Relaxed structures: amorphous Fe48Ta20Co18B14

A learned potential made each cell by melting and quenching, and DFT then relaxed it at 0 K.

A cell of the glass, with its volume free (14 B, 18 Co, 48 Fe and 20 Ta atoms), relaxed in r2SCAN:
100
Lattice="10.6316 0 0 0 10.6316 0 0 0 10.6316" pbc="T T T"
B 5.264 6.368 0.006
Fe 8.338 3.604 0.3
Fe 1.954 9.198 0.426
B 10.427 4.423 0.714
Fe 0.032 2.343 1.049
B 7.872 7.608 1.071
Fe 10.44 10.539 1.187
Co 8.371 1.266 1.424
B 4.594 1.565 1.439
Fe 1.861 4.11 1.4
Ta 10.184 8.044 1.424
Fe 8.957 5.729 1.451
Fe 5.847 8.103 1.499
B 3.603 8.382 1.493
Fe 6.527 5.614 1.766
Co 4.233 6.22 1.754
Fe 6.189 0.26 1.854
Fe 2.063 7.011 1.877
Ta 2.237 1.343 1.985
Fe 6.653 2.812 1.992
Co 3.999 10.199 2.102
Ta 4.31 3.784 2.206
Fe 8.048 9.588 2.327
Co 0.39 5.457 2.467
Fe 9.218 3.409 2.59
Co 10.023 1.198 3.188
Ta 1.64 9.304 3.171
Ta 7.985 7.188 3.401
Co 3.961 8.052 3.448
Co 5.018 1.606 3.599
Fe 9.906 9.432 3.709
Fe 0.778 3.517 3.849
Fe 2.765 5.503 3.804
B 9.51 5.14 3.852
Fe 5.819 9.442 3.921
Co 2.842 2.692 3.955
Ta 7.23 4.324 3.951
Fe 5.328 6.257 3.998
Fe 0.07 7.157 3.982
Ta 7.511 1.006 4.085
B 7.919 9.271 4.47
Fe 3.45 10.471 4.468
Fe 1.021 0.885 4.787
Fe 4.77 3.79 4.98
Fe 2.456 7.678 5.119
Ta 9.367 2.804 5.386
Co 8.75 5.765 5.566
Fe 9.375 10.613 5.582
Fe 6.851 7.466 5.688
Fe 2.646 4.06 5.835
Co 9.113 8.08 5.77
Fe 2.843 1.748 6.048
Fe 6.631 2.733 5.962
Ta 0.833 5.893 5.993
Fe 0.585 8.943 6.09
Co 7.051 9.744 6.167
Ta 5.163 0.721 6.268
Fe 3.888 5.977 6.316
Ta 4.601 8.571 6.265
Fe 6.385 5.025 6.404
Co 0.697 3.244 6.639
Co 2.537 10.013 6.683
Fe 8.123 1.285 7.117
B 5.705 6.778 7.148
Ta 0.435 0.833 7.437
Fe 9.678 4.743 7.396
B 2.345 2.937 7.714
B 9.634 2.654 7.781
Co 7.821 6.422 7.81
B 6.319 1.834 7.947
Ta 4.62 3.324 7.852
Fe 10.15 7.206 7.867
Ta 8.784 9.382 7.932
Fe 2.511 4.94 8.084
Ta 2.201 7.687 8.182
Fe 2.916 1.158 8.365
Ta 7.593 3.731 8.442
B 0.695 5.687 8.412
Co 4.11 9.607 8.505
Fe 6.617 10.481 8.475
B 4.884 0.986 8.619
Fe 5.135 5.647 8.633
B 2.085 9.969 8.875
Ta 6.136 8.056 8.988
Ta 0.659 3.404 9.355
Fe 0.131 9.208 9.489
Ta 9.245 1.188 9.63
Fe 9.552 5.349 9.632
Fe 8.91 7.581 9.892
Co 1.205 0.823 10.126
Fe 7.247 5.945 10.178
Ta 6.306 1.727 10.29
Fe 3.294 5.263 10.338
Co 3.825 7.694 10.292
Fe 3.367 2.777 10.373
Fe 0.996 6.354 10.402
Fe 3.575 0.378 10.483
Fe 5.598 4.226 10.546
Fe 7.912 9.714 10.621
Co 5.468 9.796 10.57

A cell of the glass, with its volume free (14 B, 18 Co, 48 Fe and 20 Ta atoms), relaxed in r2SCAN:
100
Lattice="10.6087 0 0 0 10.6087 0 0 0 10.6087" pbc="T T T"
Fe 1.527 3.121 0.117
B 0.838 5.079 0.122
Fe 9.345 5.303 0.117
Co 4.763 5.878 0.077
Fe 4.935 8.179 0.379
Ta 1.472 0.537 0.454
Ta 6.95 4.504 0.573
B 9.318 7.431 0.644
B 4.148 0.981 0.673
Fe 7.195 7.297 0.676
Ta 6.456 10.356 0.864
Fe 0.819 6.836 1.166
Co 9.224 0.138 1.251
Co 5.571 2.45 1.256
Co 2.479 4.965 1.471
B 1.591 8.991 1.575
B 8.864 3.835 1.742
Fe 3.091 2.173 1.949
Co 0.155 4.449 1.871
Fe 3.491 9.975 1.895
Fe 7.792 2.094 1.962
Fe 10.594 2.175 1.982
Fe 4.623 4.599 2.159
Co 10.321 8.479 2.321
Ta 3.431 7.2 2.37
Fe 6.085 6.429 2.514
Fe 8.049 8.613 2.47
Ta 8.908 6.024 2.635
Co 5.574 8.681 2.594
B 7.838 0.191 2.837
Fe 0.782 0.142 2.881
Fe 5.442 0.794 3.015
B 9.349 1.241 3.218
Fe 6.91 4.187 3.226
Co 1.209 6.143 3.313
Co 1.767 8.73 3.574
Ta 1.536 3.317 3.673
B 3.088 5.22 3.656
Co 9.194 3.434 3.759
Fe 2.832 0.808 3.887
Ta 4.512 3.128 4.13
Co 9.432 10.034 4.088
Fe 6.741 9.733 4.269
Ta 4.135 9.368 4.584
Ta 7.649 1.527 4.74
B 8.598 5.181 4.843
Ta 7.053 7.034 4.838
Ta 10.065 7.565 4.785
Co 0.011 1.666 4.923
Co 0.028 5.06 4.91
Fe 4.867 5.674 4.854
Ta 2.523 7.094 5.288
Fe 5.051 1.146 5.474
Fe 6.823 4.207 5.623
Fe 2.666 4.449 5.569
Ta 1.03 9.818 5.685
Fe 8.358 9.15 5.942
Ta 2.554 1.743 6.231
B 0.949 3.445 6.156
Ta 9.27 3.483 6.525
Fe 5.016 7.688 6.454
Fe 6.152 10.009 6.564
Fe 8.602 6.197 6.732
Fe 9.419 0.636 6.782
Fe 4.609 3.508 6.856
Ta 0.819 5.737 7.105
Co 3.529 9.302 7.086
Co 3.542 5.845 7.218
Ta 6.801 2.105 7.381
Co 4.402 0.682 7.692
Ta 6.167 5.554 7.747
Fe 7.18 8.028 7.672
Ta 9.862 8.525 7.81
Fe 0.546 2.074 8.125
Fe 2.447 3.776 8.052
Fe 1.982 7.866 8.083
B 9.478 5.389 8.335
Ta 1.487 10.362 8.328
B 8.944 2.026 8.448
Fe 7.736 10.541 8.414
B 4.207 4.825 8.814
Co 4.27 7.426 8.772
Co 8.168 3.969 8.883
Fe 5.662 9.332 8.88
Fe 0.251 4.177 8.994
Fe 2.965 1.782 9.174
Fe 5.717 3.498 9.194
Fe 8.174 6.638 9.233
Fe 9.824 0.386 9.46
Fe 0.183 6.742 9.474
B 6.198 7.267 9.479
Fe 2.437 5.718 9.592
Fe 5.355 1.275 9.651
Fe 3.734 10.082 9.911
Fe 7.547 1.832 10.117
Fe 8.418 9.054 10.176
Fe 0.191 8.918 10.426
Fe 9.655 2.708 10.525
Fe 3.868 3.599 10.539
Fe 2.512 8.174 10.499

A cell of the glass, with its volume free (14 B, 18 Co, 48 Fe and 20 Ta atoms), relaxed in r2SCAN:
100
Lattice="10.6259 0 0 0 10.6259 0 0 0 10.6259" pbc="T T T"
Ta 4.344 8.139 0.072
Fe 9.464 4.863 0.159
B 2.491 6.588 0.369
Fe 9.263 9.34 0.513
B 7.656 3.964 0.649
Fe 5.412 0.021 0.681
B 2.561 4.721 0.706
Co 9.884 0.971 0.924
Fe 4.594 3.811 0.967
Fe 6.332 2.301 1.053
Ta 0.414 3.276 1.128
Co 3.045 10.175 1.086
Fe 10.502 7.418 1.22
B 8.262 7.538 1.194
B 7.83 0.849 1.433
Fe 1.101 5.651 1.848
Co 7.2 9.43 1.812
Fe 1.815 1.356 1.865
Fe 2.316 8.045 2.029
Co 6.422 4.621 2.122
Ta 4.081 6.094 2.1
Fe 0.54 9.76 2.09
Fe 6.467 7.262 2.227
Fe 8.543 2.669 2.33
Ta 8.71 5.432 2.389
Fe 4.098 1.337 2.461
Co 2.69 3.677 2.554
Fe 4.652 9.208 2.591
Fe 8.817 0.006 3.06
Fe 0.023 1.42 3.236
Ta 6.415 0.94 3.364
Fe 4.9 3.471 3.418
Ta 8.977 8.101 3.489
B 10.437 6.196 3.686
Co 2.285 10.467 3.711
B 1.921 2.177 3.765
Ta 0.196 3.894 3.903
Fe 2.112 5.849 3.882
B 5.126 7.4 3.865
Fe 0.946 7.984 3.999
Co 7.253 3.497 4.159
Co 3.317 8.089 4.19
Co 6.532 6.02 4.301
Fe 6.616 8.851 4.266
Fe 0.035 10.081 4.633
Co 4.623 10.088 4.845
Ta 3.69 1.653 5.113
Ta 9.01 1.899 5.136
Ta 4.185 5.476 5.244
Ta 8.732 5.331 5.286
Fe 2.255 3.699 5.404
Fe 0.96 1.627 5.517
Fe 8.34 9.962 5.542
Co 0.582 5.938 5.586
Fe 5.48 3.367 5.709
Fe 6.531 1.287 5.813
Fe 4.977 7.75 5.998
Fe 2.4 7.308 6.148
Fe 10.106 8.057 6.066
Fe 7.478 7.521 6.167
Ta 2.348 9.749 6.33
Fe 6.155 9.676 6.653
Co 7.79 3.257 6.876
Fe 10.356 10.459 6.95
Ta 0.182 3.982 7.039
Fe 4.621 0.888 7.29
Co 2.403 5.276 7.351
Ta 6.229 5.269 7.385
B 4.081 6.441 7.378
B 0.826 6.572 7.454
B 5.939 2.672 7.599
Fe 3.931 3.386 7.602
Fe 9.332 6.327 7.581
Co 9.614 1.946 7.659
Ta 1.907 1.553 7.855
Fe 7.377 1.052 8.02
Ta 8.302 9.039 8.148
Fe 5.559 7.607 8.351
Fe 0.208 8.302 8.423
B 7.526 6.873 8.546
Fe 2.743 7.76 8.487
B 1.345 9.97 8.534
B 2.058 3.786 8.644
Fe 8.605 4.404 8.724
Fe 5.596 9.877 8.915
Fe 9.859 0.285 9.2
Co 3.301 10.252 9.252
Fe 5.222 1.593 9.439
Co 0.274 2.899 9.401
Fe 6.238 3.633 9.518
Ta 3.93 5.372 9.522
Ta 0.898 5.655 9.62
Fe 9.119 7.051 9.9
Co 7.55 0.199 10.199
Fe 8.512 2.391 10.189
Fe 6.983 8.433 10.315
Fe 1.24 0.417 10.402
Ta 2.959 2.473 10.406
Co 1.454 8.61 10.423
Ta 6.615 5.962 10.513

A cell of the glass, with its volume free (14 B, 18 Co, 48 Fe and 20 Ta atoms), relaxed in r2SCAN:
100
Lattice="10.5996 0 0 0 10.5996 0 0 0 10.5996" pbc="T T T"
Fe 7.917 9.594 0.222
Fe 2.568 2.525 0.262
Fe 4.674 3.586 0.301
Ta 2.372 10.309 0.251
Fe 0.137 1.721 0.473
Ta 2.656 5.563 0.836
B 6.116 2.023 0.91
Ta 7.081 4.202 0.941
Co 5.125 6.096 0.86
Fe 8.227 1.488 1.046
Fe 1.186 8.028 0.952
B 8.669 5.918 1.305
Fe 0.098 6.007 1.334
Fe 9.444 3.857 1.601
B 4.346 9.997 1.557
Ta 10.184 10.046 1.671
Fe 3.546 8.119 1.764
Co 8.797 7.843 1.885
Fe 6.179 0.23 2.026
Fe 6.206 8.345 1.993
B 7.957 9.95 2.112
Ta 3.83 1.473 2.446
B 9.939 1.75 2.4
Co 1.361 1.177 2.497
Ta 1.201 3.782 2.471
Co 3.857 4.038 2.49
Fe 7.098 6.232 2.781
Fe 2.002 9.556 2.918
Fe 6.136 2.501 2.984
Fe 4.455 6.562 3.111
Co 8.235 0.959 3.431
Ta 1.781 6.686 3.499
Fe 7.863 3.986 3.587
Co 10.528 8.337 3.584
Fe 4.879 9.425 3.6
Ta 9.52 5.914 3.881
Fe 5.562 4.769 3.965
Ta 7.927 8.858 4.05
Fe 10.013 2.874 4.068
B 3.276 8.391 4.118
Co 1.976 2.427 4.425
Ta 10.419 0.252 4.49
Co 3.061 4.761 4.556
Fe 3.1 0.142 4.698
Fe 4.223 2.629 4.857
Co 6.089 7.027 4.892
Ta 5.907 0.673 5.049
B 6.24 3.216 5.029
Fe 0.758 4.639 5.068
Fe 8.065 2.361 5.354
Fe 3.846 6.982 5.528
B 7.987 6.991 5.691
Ta 1.521 8.691 5.655
B 9.514 3.927 5.833
B 0.623 2.861 5.932
Fe 7.338 5.008 5.871
Fe 9.504 8.372 5.901
Fe 1.559 0.964 6.205
Co 4.265 9.259 6.187
Fe 8.179 0.078 6.313
Fe 6.811 8.809 6.355
Ta 4.709 4.662 6.553
Fe 9.709 5.906 6.631
Co 2.503 3.31 6.664
Ta 1.928 5.891 6.795
Co 3.797 1.124 6.943
Fe 9.794 1.906 6.869
Fe 6.224 2.608 6.997
Fe 10.44 10.265 7.201
Fe 8.361 3.613 7.624
Fe 0.185 4.072 7.752
Ta 5.339 7.327 7.788
Co 2.779 7.831 7.832
Co 8.126 7.131 7.902
Fe 0.149 7.844 7.907
B 8.894 9.079 7.858
Fe 5.984 0.52 7.955
Fe 2.062 9.985 8.049
Fe 4.351 2.722 8.613
Co 4.314 9.726 8.583
Ta 1.09 1.756 8.687
Fe 7.031 9.172 8.729
Ta 6.439 4.79 8.757
Ta 8.598 0.725 8.934
Fe 2.434 4.182 8.851
B 3.272 0.913 9.035
Fe 4.124 5.67 9.258
Fe 1.288 6.363 9.474
B 1.491 8.478 9.473
Co 6.678 2.378 9.572
Ta 9.322 5.449 9.572
Fe 9.112 3.024 9.746
Fe 0.005 9.983 9.671
Fe 3.445 7.814 10.043
Fe 9.728 7.902 10.169
B 6.611 0.452 10.306
Co 0.663 3.993 10.4
Ta 7.124 7.087 10.447
Fe 4.668 0.976 10.518
Co 5.367 9.195 10.558
